Relaxed structures: Ba3FeNb2O9

In Ba3FeNb2O9, every Ba atom was replaced by Ca, Sr or Pb. Each began in the structure of Ba3FeNb2O9, and the atoms and the lattice relaxed within its symmetry.

Sr3FeNb2O9 (P-3m1), spin-polarized, unstable to distortion according to a learned potential, relaxed in PBEsol:
{"group": "P-3m1", "cell": {"a": 5.632, "c": 6.917}, "sites": [["Fe", "1b", 0, 0, 0.5], ["Nb", "2d", "1/3", "2/3", 0.8223], ["O", "3e", 0, 0.5, 0], ["O", "6i", 0.168, 0.336, 0.67], ["Sr", "1a", 0, 0, 0], ["Sr", "2d", "1/3", "2/3", 0.337]]}

Pb3FeNb2O9 (P-3m1), spin-polarized, unstable to distortion according to a learned potential, relaxed in PBEsol:
{"group": "P-3m1", "cell": {"a": 5.662, "c": 6.954}, "sites": [["Fe", "1b", 0, 0, 0.5], ["Nb", "2d", "1/3", "2/3", 0.8237], ["O", "3e", 0, 0.5, 0], ["O", "6i", 0.1684, 0.3368, 0.6699], ["Pb", "1a", 0, 0, 0], ["Pb", "2d", "1/3", "2/3", 0.342]]}

Pb3FeNb2O9 (P-3m1), held on the lattice of Ba3FeNb2O9, spin-polarized, relaxed in PBEsol:
{"group": "P-3m1", "cell": {"a": 5.734, "c": 7.039}, "sites": [["Fe", "1b", 0, 0, 0.5], ["Nb", "2d", "1/3", "2/3", 0.8234], ["O", "3e", 0, 0.5, 0], ["O", "6i", 0.1695, 0.3389, 0.6711], ["Pb", "1a", 0, 0, 0], ["Pb", "2d", "1/3", "2/3", 0.3401]]}
